Relaxed structures: C2/m NbAs2(001) on R-3m SrCN2(01-12)

4 cells of NbAs2(001) on 3 of SrCN2(01-12), with [010] along [20-2-1]; the film is strained by +3.1% and −0.2% in the plane and −0.8% along its normal. The learned potential PET-MAD placed the film on the substrate, for up to three pairs of terminations. DFT then relaxed up to 6 Å on each side of the interface, with the rest of the substrate held and the rest of the film rigid, and the same atoms of each slab alone.

The interface (32 As, 18 C, 36 N, 16 Nb and 18 Sr atoms), relaxed in r2SCAN+rVV10:
120
Lattice="3.9522 5.533 0 -7.9044 5.533 0 0 0 43.2" pbc="T T F"
N 0.002 2.302 6.557
N -3.95 7.835 6.557
N 0.002 7.835 6.557
C 0.003 1.136 6.911
C -3.95 6.669 6.911
C 0.003 6.669 6.911
Sr -1.973 3.843 6.954
Sr 1.979 3.843 6.954
Sr -1.973 9.376 6.954
N -3.949 5.491 7.294
N 0.003 5.491 7.294
N -3.949 11.024 7.294
N -1.977 3.756 9.518
N 1.975 3.756 9.518
N -1.977 9.289 9.518
C -1.977 2.625 9.993
Sr -3.952 5.396 9.954
Sr 0.001 5.396 9.954
C -5.929 8.158 9.993
C -1.977 8.158 9.993
Sr -3.952 10.929 9.954
N -1.977 1.496 10.473
N -5.929 7.029 10.473
N -1.977 7.029 10.473
N -3.952 5.188 12.587
N 0 5.188 12.587
N -3.952 10.721 12.587
C -3.952 4.065 13.095
C 0 4.065 13.095
Sr -5.928 6.832 13.095
Sr -1.976 6.832 13.095
Sr 1.976 6.832 13.095
C -3.952 9.598 13.095
N -3.952 2.942 13.604
N 0 2.942 13.604
N -3.952 8.475 13.604
N -5.928 6.599 15.705
N -1.976 6.599 15.705
N 1.976 6.599 15.705
Sr 0 2.71 16.213
C -5.928 5.476 16.213
C -1.976 5.476 16.213
C 1.976 5.476 16.213
Sr -3.952 8.243 16.213
Sr 0 8.243 16.213
N -5.928 4.354 16.722
N -1.976 4.354 16.722
N 1.976 4.354 16.722
N -0.001 2.468 18.825
N -3.941 8.014 18.802
N 0 8.107 18.807
C -0.008 6.905 19.059
Sr 1.985 4.099 19.312
C -3.898 6.886 19.285
C -0.034 1.357 19.354
Sr -1.954 4.083 19.36
Sr -5.946 4.191 19.37
N -0.015 5.723 19.385
N -3.86 5.762 19.791
N -0.071 0.255 19.899
N -1.997 8.389 21.703
N 1.822 4.212 21.89
Sr -0.116 6.513 21.856
C -2.007 9.511 22.217
Sr -3.643 6.341 22.342
Sr -0.433 0.665 22.531
N -5.978 5.15 22.619
N -2.35 2.443 22.711
C 2.229 3.377 22.675
N -1.579 4.75 22.657
C -2.029 3.629 23.174
N -5.211 8.043 23.451
Nb -2.856 2.295 24.811
Nb -0.968 4.866 24.764
Nb -5.812 6.26 24.877
Nb -3.843 9.045 24.975
As 1.703 5.228 25.204
As -5.139 3.723 25.283
As -0.174 2.35 25.406
As -3.128 6.459 25.388
As -0.38 6.64 26.778
As -2.323 3.883 26.881
As -7.306 5.266 26.873
As -5.326 8.021 26.899
Nb -1.666 1.283 27.402
Nb 0.353 4.097 27.407
Nb -4.608 5.487 27.402
Nb -2.658 8.176 27.414
As 0.043 2.199 29.281
As -4.89 3.565 29.276
As 2.024 4.951 29.292
As -2.919 6.328 29.317
As -2.857 2.144 29.665
As -0.881 4.91 29.665
As -5.821 6.293 29.665
As -3.845 9.06 29.665
Nb -1.147 3.036 31.525
Nb -6.088 4.419 31.525
Nb 0.829 5.802 31.525
Nb -4.111 7.186 31.525
As -0.433 0.45 32.066
As 1.544 3.217 32.066
As -3.397 4.6 32.066
As -1.421 7.366 32.066
As -2.506 1.913 33.647
As -0.53 4.68 33.647
As -5.47 6.063 33.647
As -3.494 8.829 33.647
Nb 0.177 2.106 34.122
Nb -4.764 3.489 34.122
Nb 2.153 4.872 34.122
Nb -2.787 6.255 34.122
As -0.174 0.264 36.17
As 1.802 3.031 36.17
As -3.138 4.414 36.17
As -1.162 7.181 36.17
As -0.575 2.637 36.582
As -5.515 4.02 36.582
As 1.401 5.403 36.582
As -3.539 6.787 36.582

The strained slab of C2/m NbAs2(001) alone (32 As and 16 Nb atoms), relaxed in r2SCAN+rVV10:
48
Lattice="3.9522 5.533 0 -7.9044 5.533 0 0 0 25.6" pbc="T T F"
As -0.88 2.849 7.036
As -5.82 4.233 7.036
As 1.096 5.616 7.036
As -3.844 6.999 7.036
Nb -3.677 2.743 7.385
Nb -1.701 5.509 7.385
Nb -6.642 6.892 7.385
Nb -4.665 9.659 7.385
As -2.369 3.898 9.208
As -7.309 5.281 9.208
As -0.392 6.665 9.208
As -5.333 8.048 9.208
Nb -1.601 1.276 9.325
Nb 0.375 4.043 9.325
Nb -4.565 5.426 9.325
Nb -2.589 8.193 9.325
As 0.024 2.21 11.258
As -4.916 3.593 11.258
As 2 4.976 11.258
As -2.94 6.359 11.258
As -2.85 2.145 11.657
As -0.874 4.911 11.657
As -5.814 6.295 11.657
As -3.838 9.061 11.657
Nb -1.14 3.037 13.517
Nb -6.08 4.42 13.517
Nb 0.836 5.803 13.517
Nb -4.104 7.187 13.517
As -0.426 0.451 14.058
As 1.551 3.218 14.058
As -3.39 4.601 14.058
As -1.413 7.368 14.058
As -2.499 1.914 15.639
As -0.523 4.681 15.639
As -5.463 6.064 15.639
As -3.487 8.831 15.639
Nb 0.184 2.107 16.114
Nb -4.756 3.49 16.114
Nb 2.16 4.873 16.114
Nb -2.78 6.256 16.114
As -0.167 0.265 18.163
As 1.809 3.032 18.163
As -3.131 4.415 18.163
As -1.155 7.182 18.163
As -0.568 2.638 18.574
As -5.508 4.021 18.574
As 1.408 5.404 18.574
As -3.532 6.788 18.574

The interface (32 As, 18 C, 36 N, 16 Nb and 18 Sr atoms), relaxed in r2SCAN+rVV10:
120
Lattice="3.9522 5.533 0 -7.9044 5.533 0 0 0 44.8" pbc="T T F"
N 0.002 2.302 6.854
N -3.95 7.835 6.854
N 0.002 7.835 6.854
C 0.003 1.136 7.207
C -3.95 6.669 7.207
C 0.003 6.669 7.207
Sr -1.973 3.843 7.25
Sr 1.979 3.843 7.25
Sr -1.973 9.376 7.25
N -3.949 5.491 7.59
N 0.003 5.491 7.59
N -3.949 11.024 7.59
N -1.977 3.756 9.814
N 1.975 3.756 9.814
N -1.977 9.289 9.814
C -1.977 2.625 10.289
Sr -3.952 5.396 10.251
Sr 0.001 5.396 10.251
C -5.929 8.158 10.289
C -1.977 8.158 10.289
Sr -3.952 10.929 10.251
N -1.977 1.496 10.77
N -5.929 7.029 10.77
N -1.977 7.029 10.77
N -3.952 5.188 12.883
N 0 5.188 12.883
N -3.952 10.721 12.883
C -3.952 4.065 13.391
C 0 4.065 13.391
Sr -5.928 6.832 13.391
Sr -1.976 6.832 13.391
Sr 1.976 6.832 13.391
C -3.952 9.598 13.391
N -3.952 2.942 13.9
N 0 2.942 13.9
N -3.952 8.475 13.9
N -5.928 6.599 16.001
N -1.976 6.599 16.001
N 1.976 6.599 16.001
Sr 0 2.71 16.509
C -5.928 5.476 16.509
C -1.976 5.476 16.509
C 1.976 5.476 16.509
Sr -3.952 8.243 16.509
Sr 0 8.243 16.509
N -5.928 4.354 17.018
N -1.976 4.354 17.018
N 1.976 4.354 17.018
N 0.005 2.52 19.119
N -3.968 8.02 19.131
N 0.018 8.034 19.123
C 0.024 1.372 19.556
Sr -1.964 4.164 19.64
Sr 1.96 4.17 19.637
C -3.972 6.898 19.635
Sr -1.966 9.653 19.579
C -0.001 6.923 19.658
N 0.041 0.224 19.995
N -3.972 5.774 20.137
N -0.024 5.816 20.19
N 2.006 4.056 22.243
N -1.93 4.152 22.232
N -1.984 9.367 22.224
C -1.959 2.94 22.473
Sr -0.011 0.21 22.576
C 2.013 2.859 22.558
N -1.986 1.74 22.682
Sr -3.977 5.595 22.733
Sr 0.078 5.632 22.835
N -5.887 7.207 22.848
C -2.002 8.338 22.846
N -2.032 7.252 23.482
As -2.827 7.542 25.31
As -3.88 3.96 25.449
As -0.308 3.473 25.576
As 3.151 5.197 25.572
Nb -3.658 5.848 27.113
Nb -0.626 1.588 27.209
Nb 1.413 4.517 27.183
Nb -1.567 8.673 27.194
As -1.452 4.359 27.77
As -6.263 5.667 27.802
As 0.654 7.03 27.777
As -4.337 8.45 27.813
As 0.849 2.742 29.207
As -2.127 6.891 29.188
As -4.088 4.159 29.267
As 2.795 5.504 29.323
Nb -1.846 2.547 29.796
Nb 0.15 5.312 29.815
Nb -4.793 6.696 29.84
Nb -2.83 9.477 29.821
As -1.573 4.432 31.688
As -6.513 5.816 31.688
As 0.403 7.199 31.688
As -4.537 8.582 31.688
As -0.589 1.702 32.056
As 1.387 4.469 32.056
As -3.554 5.852 32.056
As -1.578 8.619 32.056
Nb -0.323 3.587 33.907
Nb -5.263 4.97 33.907
Nb 1.653 6.353 33.907
Nb -3.287 7.736 33.907
As -3.012 3.404 34.471
As -1.036 6.17 34.471
As -5.976 7.553 34.471
As -4 10.32 34.471
As -0.935 1.933 36.059
As 1.041 4.7 36.059
As -3.899 6.083 36.059
As -1.923 8.849 36.059
Nb -1.643 4.518 36.549
Nb -6.584 5.902 36.549
Nb 0.333 7.285 36.549
Nb -4.608 8.668 36.549
As 1.132 2.599 37.964
As -3.808 3.982 37.964
As 3.108 5.365 37.964
As -1.832 6.749 37.964

The strained slab of C2/m NbAs2(001) alone (32 As and 16 Nb atoms), relaxed in r2SCAN+rVV10:
48
Lattice="3.9522 5.533 0 -7.9044 5.533 0 0 0 25.6" pbc="T T F"
As -3.837 4.007 6.535
As 3.045 5.309 6.546
As -0.418 3.565 6.702
As -3.315 7.848 6.707
Nb 1.392 4.56 8.23
Nb -3.651 5.809 8.227
Nb -1.461 8.672 8.244
Nb -0.611 1.567 8.255
As -1.44 4.36 8.901
As -6.25 5.653 8.865
As 0.673 7.049 8.871
As -4.398 8.523 8.914
As 0.844 2.75 10.282
As -2.111 6.917 10.281
As -4.085 4.167 10.385
As 2.801 5.509 10.389
Nb -1.829 2.552 10.886
Nb 0.163 5.323 10.899
Nb -4.782 6.7 10.899
Nb -2.803 9.485 10.886
As -1.558 4.441 12.766
As -6.499 5.824 12.766
As 0.418 7.208 12.766
As -4.523 8.591 12.766
As -0.575 1.711 13.134
As 1.401 4.478 13.134
As -3.539 5.861 13.134
As -1.563 8.627 13.134
Nb -0.309 3.595 14.985
Nb -5.249 4.979 14.985
Nb 1.668 6.362 14.985
Nb -3.273 7.745 14.985
As -2.997 3.413 15.549
As -1.021 6.179 15.549
As -5.961 7.562 15.549
As -3.985 10.329 15.549
As -0.921 1.942 17.137
As 1.055 4.709 17.137
As -3.885 6.092 17.137
As -1.909 8.858 17.137
Nb -1.629 4.527 17.627
Nb -6.569 5.911 17.627
Nb 0.347 7.294 17.627
Nb -4.593 8.677 17.627
As 1.146 2.608 19.041
As -3.794 3.991 19.041
As 3.122 5.374 19.041
As -1.818 6.758 19.041

The interface (32 As, 18 C, 36 N, 16 Nb and 18 Sr atoms), relaxed in r2SCAN+rVV10:
120
Lattice="3.9522 5.533 0 -7.9044 5.533 0 0 0 43.2" pbc="T T F"
N 0.002 2.302 6.519
N -3.95 7.835 6.519
N 0.002 7.835 6.519
C 0.003 1.136 6.872
Sr -1.973 3.843 6.917
Sr 1.979 3.843 6.917
C -3.95 6.669 6.872
C 0.003 6.669 6.872
Sr -1.973 9.376 6.917
N -3.949 5.491 7.256
N 0.003 5.491 7.256
N -3.949 11.024 7.256
N -1.977 3.756 9.48
N 1.975 3.756 9.48
N -1.977 9.289 9.48
Sr -3.952 5.396 9.916
Sr 0.001 5.396 9.916
Sr -3.952 10.929 9.916
C -1.977 2.625 9.955
C -5.929 8.158 9.955
C -1.977 8.158 9.955
N -1.977 1.496 10.435
N -5.929 7.029 10.435
N -1.977 7.029 10.435
N -3.952 5.188 12.549
N 0 5.188 12.549
N -3.952 10.721 12.549
C -3.952 4.065 13.057
C 0 4.065 13.057
Sr -5.928 6.832 13.057
Sr -1.976 6.832 13.057
Sr 1.976 6.832 13.057
C -3.952 9.598 13.057
N -3.952 2.942 13.566
N 0 2.942 13.566
N -3.952 8.475 13.566
N -5.928 6.599 15.667
N -1.976 6.599 15.667
N 1.976 6.599 15.667
Sr 0 2.71 16.175
C -5.928 5.476 16.175
C -1.976 5.476 16.175
C 1.976 5.476 16.175
Sr -3.952 8.243 16.175
Sr 0 8.243 16.175
N -5.928 4.354 16.684
N -1.976 4.354 16.684
N 1.976 4.354 16.684
N 0.02 2.508 18.795
N -0.016 8.009 18.803
N -3.941 8.061 18.785
C -3.92 6.908 19.209
C -0.001 1.398 19.33
Sr -1.971 4.11 19.26
Sr -5.941 4.184 19.286
Sr 1.996 4.167 19.3
C -0.019 6.883 19.299
N -3.903 5.756 19.637
N -0.013 5.757 19.795
N -0.028 0.293 19.865
N -5.872 4.149 21.884
N 2.032 4.227 21.903
N -2.047 3.795 21.972
C 1.985 3.011 22.116
C -1.888 8.461 22.061
Sr -3.962 5.846 22.223
N -1.865 7.252 22.209
N -5.968 7.34 22.286
Sr -0.021 5.622 22.386
Sr 0.089 0.127 22.524
C -2.116 2.83 22.684
N -2.173 1.796 23.413
As -0.174 3.993 25.132
As -5.201 5.479 25.175
As -3.371 8.516 25.201
As -2.158 2.339 25.327
As -2.813 6.048 25.501
As -0.692 8.626 25.63
As 0.543 1.708 25.717
As 2.4 4.426 25.718
Nb 2.639 6.366 27.451
Nb -2.327 7.763 27.528
Nb 0.711 3.577 27.571
Nb -4.303 4.984 27.555
As -2.025 3.425 28.132
As -0.038 6.184 28.082
As -4.992 7.56 28.143
As -3.017 10.335 28.122
As 0.147 1.857 29.58
As 2.139 4.666 29.592
As -2.818 6.035 29.594
As -0.85 8.801 29.608
Nb -0.549 4.457 30.175
Nb -5.489 5.84 30.175
Nb 1.427 7.223 30.175
Nb -3.513 8.607 30.175
As -2.263 3.565 32.036
As -0.287 6.332 32.036
As -5.227 7.715 32.036
As -3.251 10.482 32.036
As 0.64 3.613 32.426
As -4.3 4.997 32.426
As 2.616 6.38 32.426
As -2.324 7.763 32.426
Nb -1.014 2.7 34.351
Nb 0.962 5.467 34.351
Nb -3.978 6.85 34.351
Nb -2.002 9.617 34.351
As -1.791 5.33 34.499
As -6.731 6.713 34.499
As 0.185 8.096 34.499
As -4.755 9.48 34.499
Nb -2.941 4.067 36.379
Nb -0.965 6.834 36.379
Nb -5.905 8.217 36.379
Nb -3.929 10.983 36.379
As -0.165 4.184 36.668
As -5.105 5.567 36.668
As 1.812 6.951 36.668
As -3.129 8.334 36.668

The strained slab of C2/m NbAs2(001) alone (32 As and 16 Nb atoms), relaxed in r2SCAN+rVV10:
48
Lattice="3.9522 5.533 0 -7.9044 5.533 0 0 0 25.6" pbc="T T F"
As -0.016 4.088 7.003
As -4.956 5.471 7.003
As 1.96 6.854 7.003
As -2.981 8.237 7.003
As 0.386 1.712 7.537
As 2.363 4.478 7.537
As -2.578 5.861 7.537
As -0.602 8.628 7.538
Nb 0.649 3.612 9.471
Nb -4.291 4.995 9.471
Nb 2.625 6.379 9.471
Nb -2.315 7.762 9.471
As -2.041 3.429 10.006
As -0.065 6.196 10.006
As -5.005 7.579 10.006
As -3.029 10.345 10.006
As 0.128 1.898 11.53
As 2.104 4.664 11.53
As -2.836 6.048 11.53
As -0.86 8.814 11.53
Nb -0.574 4.476 12.083
Nb -5.514 5.859 12.083
Nb 1.402 7.243 12.083
Nb -3.538 8.626 12.083
As -2.288 3.585 13.944
As -0.312 6.351 13.944
As -5.252 7.734 13.944
As -3.276 10.501 13.944
As 0.615 3.633 14.335
As -4.325 5.016 14.335
As 2.591 6.399 14.335
As -2.349 7.782 14.335
Nb -1.039 2.72 16.259
Nb 0.937 5.486 16.259
Nb -4.003 6.869 16.259
Nb -2.027 9.636 16.259
As -1.816 5.349 16.407
As -6.756 6.732 16.407
As 0.16 8.116 16.407
As -4.78 9.499 16.407
Nb -2.966 4.087 18.287
Nb -0.99 6.853 18.287
Nb -5.93 8.236 18.287
Nb -3.954 11.003 18.287
As -0.19 4.203 18.577
As -5.13 5.587 18.577
As 1.787 6.97 18.577
As -3.154 8.353 18.577
